Relaxed structures from a DFT study of H2O adsorbed on bare Ti(0001)

They can include metastable forms and reference structures, such as a clean host or a free molecule. Learned potentials proposed many of the starting structures, and made any amorphous part.

A slab (H2OTi64, net moment 0.9 μB), relaxed in r2SCAN+rVV10 with the first 32 atoms held:
67
Lattice="11.7103 0 0 -5.8552 10.1414 0 0 0 24" pbc="T T F"
Ti 0 1.69 5
Ti 2.928 1.69 5
Ti 5.855 1.69 5
Ti 8.783 1.69 5
Ti -1.464 4.226 5
Ti 1.464 4.226 5
Ti 4.391 4.226 5
Ti 7.319 4.226 5
Ti -2.928 6.761 5
Ti 0 6.761 5
Ti 2.928 6.761 5
Ti 5.855 6.761 5
Ti -4.391 9.296 5
Ti -1.464 9.296 5
Ti 1.464 9.296 5
Ti 4.391 9.296 5
Ti 1.464 0.845 7.313
Ti 4.391 0.845 7.313
Ti 7.319 0.845 7.313
Ti 10.246 0.845 7.313
Ti 0 3.381 7.313
Ti 2.928 3.381 7.313
Ti 5.855 3.381 7.313
Ti 8.783 3.381 7.313
Ti -1.464 5.916 7.313
Ti 1.464 5.916 7.313
Ti 4.391 5.916 7.313
Ti 7.319 5.916 7.313
Ti -2.928 8.451 7.313
Ti 0 8.451 7.313
Ti 2.928 8.451 7.313
Ti 5.855 8.451 7.313
Ti 1.471 4.272 9.738
Ti -1.424 9.271 9.744
Ti 4.364 9.267 9.745
Ti 0.069 1.654 9.789
Ti 2.868 1.652 9.791
Ti 5.852 1.711 9.765
Ti 8.795 1.711 9.764
Ti -1.481 4.208 9.763
Ti 4.417 4.205 9.764
Ti 7.321 4.222 9.795
Ti -2.944 6.757 9.764
Ti 0.011 6.756 9.777
Ti 2.923 6.76 9.777
Ti 5.884 6.761 9.764
Ti 1.471 9.295 9.775
Ti -4.388 9.364 9.798
Ti 4.385 0.837 11.919
Ti 10.26 0.839 11.919
Ti 0.014 3.381 11.91
Ti 2.918 3.378 11.914
Ti 4.396 5.915 11.95
Ti -2.922 8.462 11.928
Ti 5.858 8.463 11.933
Ti 7.322 0.85 11.953
Ti 5.856 3.377 12.001
Ti 8.786 3.378 11.999
Ti -1.464 5.914 11.953
Ti 1.468 5.92 11.993
Ti 7.321 5.912 11.991
Ti 0.01 8.447 11.984
Ti 2.925 8.447 11.986
Ti 1.466 0.839 12.231
O 1.472 0.924 14.44
H 2.267 1.399 14.725
H 0.716 1.462 14.721

A slab (H2OTi64, net moment 1.2 μB), relaxed in r2SCAN+rVV10 with the first 32 atoms held:
67
Lattice="11.7103 0 0 -5.8552 10.1414 0 0 0 24" pbc="T T F"
Ti 0 1.69 5
Ti 2.928 1.69 5
Ti 5.855 1.69 5
Ti 8.783 1.69 5
Ti -1.464 4.226 5
Ti 1.464 4.226 5
Ti 4.391 4.226 5
Ti 7.319 4.226 5
Ti -2.928 6.761 5
Ti 0 6.761 5
Ti 2.928 6.761 5
Ti 5.855 6.761 5
Ti -4.391 9.296 5
Ti -1.464 9.296 5
Ti 1.464 9.296 5
Ti 4.391 9.296 5
Ti 1.464 0.845 7.313
Ti 4.391 0.845 7.313
Ti 7.319 0.845 7.313
Ti 10.246 0.845 7.313
Ti 0 3.381 7.313
Ti 2.928 3.381 7.313
Ti 5.855 3.381 7.313
Ti 8.783 3.381 7.313
Ti -1.464 5.916 7.313
Ti 1.464 5.916 7.313
Ti 4.391 5.916 7.313
Ti 7.319 5.916 7.313
Ti -2.928 8.451 7.313
Ti 0 8.451 7.313
Ti 2.928 8.451 7.313
Ti 5.855 8.451 7.313
Ti 8.712 1.699 9.73
Ti 4.46 4.261 9.733
Ti 4.371 9.224 9.729
Ti 2.909 1.65 9.766
Ti 0.022 1.702 9.82
Ti 5.808 1.706 9.775
Ti -1.438 4.174 9.785
Ti 1.422 4.226 9.766
Ti 7.357 4.24 9.779
Ti 2.916 6.706 9.774
Ti -2.922 6.762 9.765
Ti 0.014 6.77 9.774
Ti 5.889 6.786 9.778
Ti -4.422 9.342 9.786
Ti -1.447 9.298 9.773
Ti 1.468 9.299 9.781
Ti 10.15 0.786 11.835
Ti 3.016 3.43 11.84
Ti -2.944 8.46 11.95
Ti 4.371 0.842 11.985
Ti 7.268 0.841 11.97
Ti 5.898 3.39 11.97
Ti 8.819 3.35 11.97
Ti -1.467 5.895 11.95
Ti 1.452 5.898 11.986
Ti 4.421 5.949 11.968
Ti 7.33 5.924 11.986
Ti -0.013 8.442 11.985
Ti 2.9 8.408 11.967
Ti 5.848 8.496 11.973
Ti 1.481 0.879 12.077
Ti 0.036 3.38 12.077
O 0.711 2.105 13.91
H 0.02 1.708 14.468
H 1.396 2.501 14.474

A slab (H2OTi64, net moment 4.3 μB), relaxed in r2SCAN+rVV10 with the first 32 atoms held:
67
Lattice="11.7103 0 0 -5.8552 10.1414 0 0 0 24" pbc="T T F"
Ti 0 1.69 5
Ti 2.928 1.69 5
Ti 5.855 1.69 5
Ti 8.783 1.69 5
Ti -1.464 4.226 5
Ti 1.464 4.226 5
Ti 4.391 4.226 5
Ti 7.319 4.226 5
Ti -2.928 6.761 5
Ti 0 6.761 5
Ti 2.928 6.761 5
Ti 5.855 6.761 5
Ti -4.391 9.296 5
Ti -1.464 9.296 5
Ti 1.464 9.296 5
Ti 4.391 9.296 5
Ti 1.464 0.845 7.313
Ti 4.391 0.845 7.313
Ti 7.319 0.845 7.313
Ti 10.246 0.845 7.313
Ti 0 3.381 7.313
Ti 2.928 3.381 7.313
Ti 5.855 3.381 7.313
Ti 8.783 3.381 7.313
Ti -1.464 5.916 7.313
Ti 1.464 5.916 7.313
Ti 4.391 5.916 7.313
Ti 7.319 5.916 7.313
Ti -2.928 8.451 7.313
Ti 0 8.451 7.313
Ti 2.928 8.451 7.313
Ti 5.855 8.451 7.313
Ti 5.871 1.7 9.738
Ti 8.754 1.688 9.74
Ti -0.015 6.787 9.74
Ti 2.929 6.771 9.747
Ti -1.46 9.277 9.738
Ti 0.016 1.718 9.788
Ti 2.907 1.698 9.779
Ti -1.425 4.205 9.797
Ti 1.448 4.191 9.789
Ti 4.364 4.216 9.778
Ti 7.323 4.241 9.768
Ti -2.937 6.74 9.77
Ti 5.869 6.753 9.782
Ti -4.402 9.318 9.775
Ti 1.451 9.302 9.769
Ti 4.384 9.289 9.751
Ti 4.426 0.825 11.888
Ti 10.214 0.877 11.926
Ti 5.854 3.384 11.944
Ti 1.421 5.922 11.922
Ti -2.931 8.449 11.939
Ti 7.315 0.849 11.959
Ti 8.804 3.367 11.971
Ti -1.437 5.904 11.977
Ti 4.37 5.922 11.952
Ti 7.325 5.911 11.987
Ti -0.005 8.449 11.961
Ti 2.916 8.455 11.956
Ti 5.836 8.461 11.956
Ti 1.457 0.873 12.05
Ti 0.021 3.363 12.147
Ti 2.897 3.36 12.055
H 10.195 2.505 13.048
H 0.009 5.122 13.045
O 1.507 2.502 13.054

A slab (H2OTi64, net moment 11.1 μB), relaxed in rev-vdW-DF2 with the first 32 atoms held:
67
Lattice="11.6682 0 0 -5.8341 10.1049 0 0 0 23.9136" pbc="T T F"
Ti 0 1.684 4.982
Ti 2.917 1.684 4.982
Ti 5.834 1.684 4.982
Ti 8.751 1.684 4.982
Ti -1.459 4.211 4.982
Ti 1.459 4.211 4.982
Ti 4.375 4.211 4.982
Ti 7.293 4.211 4.982
Ti -2.917 6.737 4.982
Ti 0 6.737 4.982
Ti 2.917 6.737 4.982
Ti 5.834 6.737 4.982
Ti -4.375 9.262 4.982
Ti -1.459 9.262 4.982
Ti 1.459 9.262 4.982
Ti 4.375 9.262 4.982
Ti 1.459 0.842 7.287
Ti 4.375 0.842 7.287
Ti 7.293 0.842 7.287
Ti 10.209 0.842 7.287
Ti 0 3.369 7.287
Ti 2.918 3.369 7.287
Ti 5.834 3.369 7.287
Ti 8.751 3.369 7.287
Ti -1.459 5.895 7.287
Ti 1.459 5.895 7.287
Ti 4.375 5.895 7.287
Ti 7.293 5.895 7.287
Ti -2.917 8.421 7.287
Ti 0 8.421 7.287
Ti 2.918 8.421 7.287
Ti 5.834 8.421 7.287
Ti 1.447 4.298 9.634
Ti -1.405 9.229 9.646
Ti 4.307 9.222 9.64
Ti 0.077 1.647 9.678
Ti 2.827 1.638 9.681
Ti 5.803 1.725 9.675
Ti 8.751 1.73 9.678
Ti -1.506 4.179 9.681
Ti 4.405 4.184 9.675
Ti 7.282 4.207 9.696
Ti -2.963 6.742 9.675
Ti 0.004 6.742 9.693
Ti 2.891 6.744 9.696
Ti 5.869 6.746 9.679
Ti 1.451 9.262 9.693
Ti -4.388 9.359 9.701
Ti 4.302 0.82 11.773
Ti 10.281 0.82 11.757
Ti 7.287 0.851 11.81
Ti 0.061 3.322 11.763
Ti 2.859 3.324 11.756
Ti -1.463 5.89 11.809
Ti 4.385 5.891 11.805
Ti -2.924 8.486 11.781
Ti 5.836 8.491 11.788
Ti 5.848 3.362 11.885
Ti 8.742 3.366 11.893
Ti 1.458 5.893 11.881
Ti 7.3 5.875 11.865
Ti 0.008 8.414 11.868
Ti 2.915 8.42 11.869
Ti 1.459 0.853 12.324
O 1.415 0.956 14.466
H 0.553 1.363 14.703
H 2.113 1.588 14.744

A slab (H2OTi64, net moment 3.8 μB), relaxed in vdW-DF2 with the first 32 atoms held:
67
Lattice="11.8977 0 0 -5.9488 10.3037 0 0 0 24.384" pbc="T T F"
Ti 0 1.717 5.08
Ti 2.975 1.717 5.08
Ti 5.949 1.717 5.08
Ti 8.924 1.717 5.08
Ti -1.487 4.294 5.08
Ti 1.487 4.294 5.08
Ti 4.461 4.294 5.08
Ti 7.436 4.294 5.08
Ti -2.975 6.869 5.08
Ti 0 6.869 5.08
Ti 2.975 6.869 5.08
Ti 5.949 6.869 5.08
Ti -4.461 9.445 5.08
Ti -1.487 9.445 5.08
Ti 1.487 9.445 5.08
Ti 4.461 9.445 5.08
Ti 1.487 0.859 7.43
Ti 4.461 0.859 7.43
Ti 7.436 0.859 7.43
Ti 10.41 0.859 7.43
Ti 0 3.435 7.43
Ti 2.975 3.435 7.43
Ti 5.949 3.435 7.43
Ti 8.924 3.435 7.43
Ti -1.487 6.011 7.43
Ti 1.487 6.011 7.43
Ti 4.461 6.011 7.43
Ti 7.436 6.011 7.43
Ti -2.975 8.586 7.43
Ti 0 8.586 7.43
Ti 2.975 8.586 7.43
Ti 5.949 8.586 7.43
Ti 1.483 4.37 9.826
Ti -1.438 9.41 9.832
Ti 4.4 9.411 9.831
Ti 0.073 1.675 9.87
Ti 2.886 1.679 9.872
Ti 5.931 1.754 9.863
Ti 8.931 1.755 9.871
Ti -1.525 4.269 9.871
Ti 4.485 4.262 9.868
Ti 7.427 4.292 9.877
Ti -3.015 6.872 9.866
Ti 0.003 6.874 9.881
Ti 2.956 6.875 9.881
Ti 5.981 6.874 9.87
Ti 1.48 9.442 9.88
Ti -4.467 9.538 9.891
Ti 4.396 0.837 11.999
Ti 10.487 0.833 12.005
Ti 7.436 0.865 12.048
Ti 0.062 3.385 12
Ti 2.917 3.39 12.005
Ti -1.492 6.009 12.048
Ti 4.47 6.004 12.041
Ti -2.975 8.649 12.017
Ti 5.952 8.653 12.02
Ti 5.968 3.429 12.108
Ti 8.912 3.436 12.112
Ti 1.488 6.01 12.1
Ti 7.445 5.988 12.094
Ti 0.006 8.582 12.096
Ti 2.974 8.584 12.093
Ti 1.495 0.867 12.565
O 1.503 0.906 14.772
H 0.73 1.394 15.118
H 2.3 1.356 15.114

A slab (H2OTi64, net moment 4.5 μB), relaxed in RPBE with the first 32 atoms held:
67
Lattice="11.8731 0 0 -5.9366 10.2824 0 0 0 24.3336" pbc="T T F"
Ti 0 1.714 5.069
Ti 2.969 1.714 5.069
Ti 5.936 1.714 5.069
Ti 8.905 1.714 5.069
Ti -1.484 4.285 5.069
Ti 1.484 4.285 5.069
Ti 4.452 4.285 5.069
Ti 7.421 4.285 5.069
Ti -2.969 6.855 5.069
Ti 0 6.855 5.069
Ti 2.969 6.855 5.069
Ti 5.936 6.855 5.069
Ti -4.452 9.425 5.069
Ti -1.484 9.425 5.069
Ti 1.484 9.425 5.069
Ti 4.452 9.425 5.069
Ti 1.484 0.857 7.415
Ti 4.452 0.857 7.415
Ti 7.421 0.857 7.415
Ti 10.388 0.857 7.415
Ti 0 3.428 7.415
Ti 2.969 3.428 7.415
Ti 5.936 3.428 7.415
Ti 8.905 3.428 7.415
Ti -1.484 5.998 7.415
Ti 1.484 5.998 7.415
Ti 4.452 5.998 7.415
Ti 7.421 5.998 7.415
Ti -2.969 8.569 7.415
Ti 0 8.569 7.415
Ti 2.969 8.569 7.415
Ti 5.936 8.569 7.415
Ti 1.485 4.346 9.819
Ti -1.438 9.397 9.826
Ti 4.41 9.393 9.824
Ti 0.072 1.677 9.862
Ti 2.896 1.673 9.864
Ti 5.925 1.74 9.856
Ti 8.912 1.739 9.852
Ti -1.505 4.261 9.855
Ti 4.474 4.261 9.853
Ti 7.418 4.28 9.889
Ti -2.993 6.855 9.861
Ti 0.011 6.855 9.865
Ti 2.953 6.858 9.865
Ti 5.965 6.86 9.86
Ti 1.487 9.423 9.862
Ti -4.455 9.507 9.882
Ti 4.407 0.845 12.007
Ti 10.434 0.845 11.999
Ti 7.422 0.861 12.04
Ti 0.042 3.399 12.002
Ti 2.932 3.397 12
Ti -1.481 5.992 12.04
Ti 4.453 5.994 12.035
Ti -2.966 8.61 12.018
Ti 5.937 8.611 12.022
Ti 5.928 3.421 12.096
Ti 8.913 3.42 12.092
Ti 1.487 5.993 12.086
Ti 7.421 5.999 12.088
Ti 0.007 8.568 12.073
Ti 2.969 8.568 12.076
Ti 1.48 0.872 12.476
O 1.462 0.952 14.698
H 0.626 1.412 14.918
H 2.177 1.581 14.927

A slab (H2OTi64, net moment 10.7 μB), relaxed in rev-vdW-DF2 with the first 32 atoms held:
67
Lattice="11.6682 0 0 -5.8341 10.1049 0 0 0 23.9136" pbc="T T F"
Ti 0 1.684 4.982
Ti 2.917 1.684 4.982
Ti 5.834 1.684 4.982
Ti 8.751 1.684 4.982
Ti -1.459 4.211 4.982
Ti 1.459 4.211 4.982
Ti 4.375 4.211 4.982
Ti 7.293 4.211 4.982
Ti -2.917 6.737 4.982
Ti 0 6.737 4.982
Ti 2.917 6.737 4.982
Ti 5.834 6.737 4.982
Ti -4.375 9.262 4.982
Ti -1.459 9.262 4.982
Ti 1.459 9.262 4.982
Ti 4.375 9.262 4.982
Ti 1.459 0.842 7.287
Ti 4.375 0.842 7.287
Ti 7.293 0.842 7.287
Ti 10.209 0.842 7.287
Ti 0 3.369 7.287
Ti 2.918 3.369 7.287
Ti 5.834 3.369 7.287
Ti 8.751 3.369 7.287
Ti -1.459 5.895 7.287
Ti 1.459 5.895 7.287
Ti 4.375 5.895 7.287
Ti 7.293 5.895 7.287
Ti -2.917 8.421 7.287
Ti 0 8.421 7.287
Ti 2.918 8.421 7.287
Ti 5.834 8.421 7.287
Ti 7.284 4.267 9.643
Ti -2.969 6.714 9.643
Ti 2.93 6.758 9.64
Ti 4.365 9.241 9.64
Ti 0.003 1.733 9.722
Ti 2.909 1.689 9.707
Ti 5.839 1.701 9.656
Ti 8.688 1.663 9.667
Ti -1.41 4.184 9.734
Ti 1.419 4.183 9.722
Ti 4.337 4.227 9.687
Ti 5.859 6.723 9.676
Ti -0.013 6.802 9.667
Ti -4.41 9.288 9.687
Ti -1.469 9.251 9.656
Ti 1.434 9.277 9.69
Ti 4.433 0.809 11.799
Ti 10.192 0.85 11.794
Ti 8.738 3.334 11.814
Ti 5.867 3.367 11.799
Ti -1.435 5.923 11.816
Ti 1.443 5.906 11.794
Ti 4.361 5.929 11.826
Ti -2.899 8.393 11.797
Ti 2.913 8.423 11.824
Ti 5.796 8.416 11.827
Ti 7.252 0.836 11.875
Ti 7.313 5.883 11.86
Ti -0.015 8.459 11.876
Ti 1.465 0.843 11.956
Ti 2.92 3.362 11.957
Ti 0.025 3.354 12.1
H 10.122 2.483 12.928
H -0.006 5.15 12.929
O 1.53 2.485 12.956

A slab (H2OTi64, net moment 3.9 μB), relaxed in vdW-DF2 with the first 32 atoms held:
67
Lattice="11.8977 0 0 -5.9488 10.3037 0 0 0 24.384" pbc="T T F"
Ti 0 1.717 5.08
Ti 2.975 1.717 5.08
Ti 5.949 1.717 5.08
Ti 8.924 1.717 5.08
Ti -1.487 4.294 5.08
Ti 1.487 4.294 5.08
Ti 4.461 4.294 5.08
Ti 7.436 4.294 5.08
Ti -2.975 6.869 5.08
Ti 0 6.869 5.08
Ti 2.975 6.869 5.08
Ti 5.949 6.869 5.08
Ti -4.461 9.445 5.08
Ti -1.487 9.445 5.08
Ti 1.487 9.445 5.08
Ti 4.461 9.445 5.08
Ti 1.487 0.859 7.43
Ti 4.461 0.859 7.43
Ti 7.436 0.859 7.43
Ti 10.41 0.859 7.43
Ti 0 3.435 7.43
Ti 2.975 3.435 7.43
Ti 5.949 3.435 7.43
Ti 8.924 3.435 7.43
Ti -1.487 6.011 7.43
Ti 1.487 6.011 7.43
Ti 4.461 6.011 7.43
Ti 7.436 6.011 7.43
Ti -2.975 8.586 7.43
Ti 0 8.586 7.43
Ti 2.975 8.586 7.43
Ti 5.949 8.586 7.43
Ti 5.954 1.733 9.844
Ti 7.43 4.338 9.832
Ti -3.015 6.85 9.832
Ti 2.985 6.883 9.832
Ti -1.497 9.433 9.844
Ti 4.455 9.429 9.832
Ti 2.971 1.719 9.891
Ti 8.873 1.698 9.859
Ti 0.003 1.761 9.914
Ti -1.444 4.269 9.928
Ti 1.452 4.268 9.914
Ti 4.438 4.31 9.873
Ti -0.009 6.923 9.859
Ti 5.967 6.86 9.867
Ti -4.489 9.457 9.873
Ti 1.47 9.455 9.87
Ti 4.524 0.823 12.032
Ti 10.393 0.864 12.039
Ti 5.982 3.43 12.036
Ti 1.474 6.023 12.038
Ti -2.954 8.56 12.035
Ti 7.396 0.846 12.094
Ti 8.908 3.403 12.054
Ti -1.467 6.04 12.055
Ti 4.443 6.039 12.061
Ti 7.461 5.996 12.076
Ti -0.009 8.627 12.094
Ti 2.974 8.587 12.052
Ti 5.915 8.588 12.062
Ti 1.499 0.849 12.184
Ti 2.989 3.429 12.184
Ti 0.029 3.418 12.34
O 1.566 2.531 13.188
H 10.329 2.546 13.159
H -0.014 5.237 13.159

A slab (H2OTi64, net moment 5.3 μB), relaxed in RPBE with the first 32 atoms held:
67
Lattice="11.8731 0 0 -5.9366 10.2824 0 0 0 24.3336" pbc="T T F"
Ti 0 1.714 5.069
Ti 2.969 1.714 5.069
Ti 5.936 1.714 5.069
Ti 8.905 1.714 5.069
Ti -1.484 4.285 5.069
Ti 1.484 4.285 5.069
Ti 4.452 4.285 5.069
Ti 7.421 4.285 5.069
Ti -2.969 6.855 5.069
Ti 0 6.855 5.069
Ti 2.969 6.855 5.069
Ti 5.936 6.855 5.069
Ti -4.452 9.425 5.069
Ti -1.484 9.425 5.069
Ti 1.484 9.425 5.069
Ti 4.452 9.425 5.069
Ti 1.484 0.857 7.415
Ti 4.452 0.857 7.415
Ti 7.421 0.857 7.415
Ti 10.388 0.857 7.415
Ti 0 3.428 7.415
Ti 2.969 3.428 7.415
Ti 5.936 3.428 7.415
Ti 8.905 3.428 7.415
Ti -1.484 5.998 7.415
Ti 1.484 5.998 7.415
Ti 4.452 5.998 7.415
Ti 7.421 5.998 7.415
Ti -2.969 8.569 7.415
Ti 0 8.569 7.415
Ti 2.969 8.569 7.415
Ti 5.936 8.569 7.415
Ti 5.96 1.722 9.83
Ti 8.873 1.703 9.838
Ti 7.429 4.308 9.849
Ti -2.984 6.835 9.849
Ti -0.007 6.888 9.838
Ti 2.983 6.863 9.834
Ti -1.478 9.402 9.83
Ti 4.453 9.409 9.834
Ti 0.015 1.746 9.886
Ti 2.956 1.72 9.879
Ti -1.44 4.26 9.892
Ti 1.464 4.255 9.886
Ti 4.429 4.281 9.868
Ti 5.957 6.844 9.866
Ti -4.461 9.447 9.867
Ti 1.48 9.428 9.86
Ti 4.507 0.826 11.995
Ti 10.367 0.874 12.025
Ti 5.948 3.421 12.038
Ti 1.459 6.01 12.024
Ti -2.957 8.562 12.037
Ti 7.409 0.851 12.063
Ti 8.93 3.4 12.06
Ti -1.448 5.991 12.062
Ti 4.441 6.006 12.053
Ti 7.435 5.99 12.077
Ti -0.001 8.583 12.063
Ti 2.97 8.568 12.052
Ti 5.925 8.576 12.053
Ti 1.485 0.882 12.171
Ti 2.947 3.416 12.172
Ti 0.03 3.411 12.269
H 10.335 2.53 13.149
H 0.009 5.208 13.149
O 1.549 2.534 13.178

A slab (Ti64, net moment 14.5 μB), relaxed in rev-vdW-DF2 with the first 32 atoms held:
64
Lattice="11.6682 0 0 -5.8341 10.1049 0 0 0 23.9136" pbc="T T F"
Ti 0 1.684 4.982
Ti 2.917 1.684 4.982
Ti 5.834 1.684 4.982
Ti 8.751 1.684 4.982
Ti -1.459 4.211 4.982
Ti 1.459 4.211 4.982
Ti 4.375 4.211 4.982
Ti 7.293 4.211 4.982
Ti -2.917 6.737 4.982
Ti 0 6.737 4.982
Ti 2.917 6.737 4.982
Ti 5.834 6.737 4.982
Ti -4.375 9.262 4.982
Ti -1.459 9.262 4.982
Ti 1.459 9.262 4.982
Ti 4.375 9.262 4.982
Ti 1.459 0.842 7.287
Ti 4.375 0.842 7.287
Ti 7.293 0.842 7.287
Ti 10.209 0.842 7.287
Ti 0 3.369 7.287
Ti 2.918 3.369 7.287
Ti 5.834 3.369 7.287
Ti 8.751 3.369 7.287
Ti -1.459 5.895 7.287
Ti 1.459 5.895 7.287
Ti 4.375 5.895 7.287
Ti 7.293 5.895 7.287
Ti -2.917 8.421 7.287
Ti 0 8.421 7.287
Ti 2.918 8.421 7.287
Ti 5.834 8.421 7.287
Ti -0.002 1.69 9.679
Ti 2.896 1.687 9.68
Ti 5.824 1.701 9.68
Ti 8.739 1.7 9.679
Ti -1.472 4.217 9.679
Ti 1.448 4.23 9.682
Ti 4.369 4.215 9.679
Ti 7.279 4.224 9.678
Ti -2.933 6.743 9.681
Ti -0.009 6.75 9.678
Ti 2.901 6.75 9.676
Ti 5.83 6.747 9.682
Ti -4.389 9.286 9.683
Ti -1.463 9.269 9.679
Ti 1.448 9.271 9.678
Ti 4.358 9.266 9.681
Ti 4.377 0.847 11.831
Ti 7.294 0.844 11.834
Ti 10.212 0.846 11.829
Ti 0 3.37 11.833
Ti 2.92 3.37 11.832
Ti 5.837 3.375 11.843
Ti 8.749 3.375 11.838
Ti -1.454 5.899 11.832
Ti 1.46 5.901 11.842
Ti 4.372 5.9 11.828
Ti 7.294 5.897 11.845
Ti -2.918 8.425 11.831
Ti -0.001 8.426 11.841
Ti 2.918 8.423 11.842
Ti 5.837 8.425 11.837
Ti 1.458 0.848 11.854
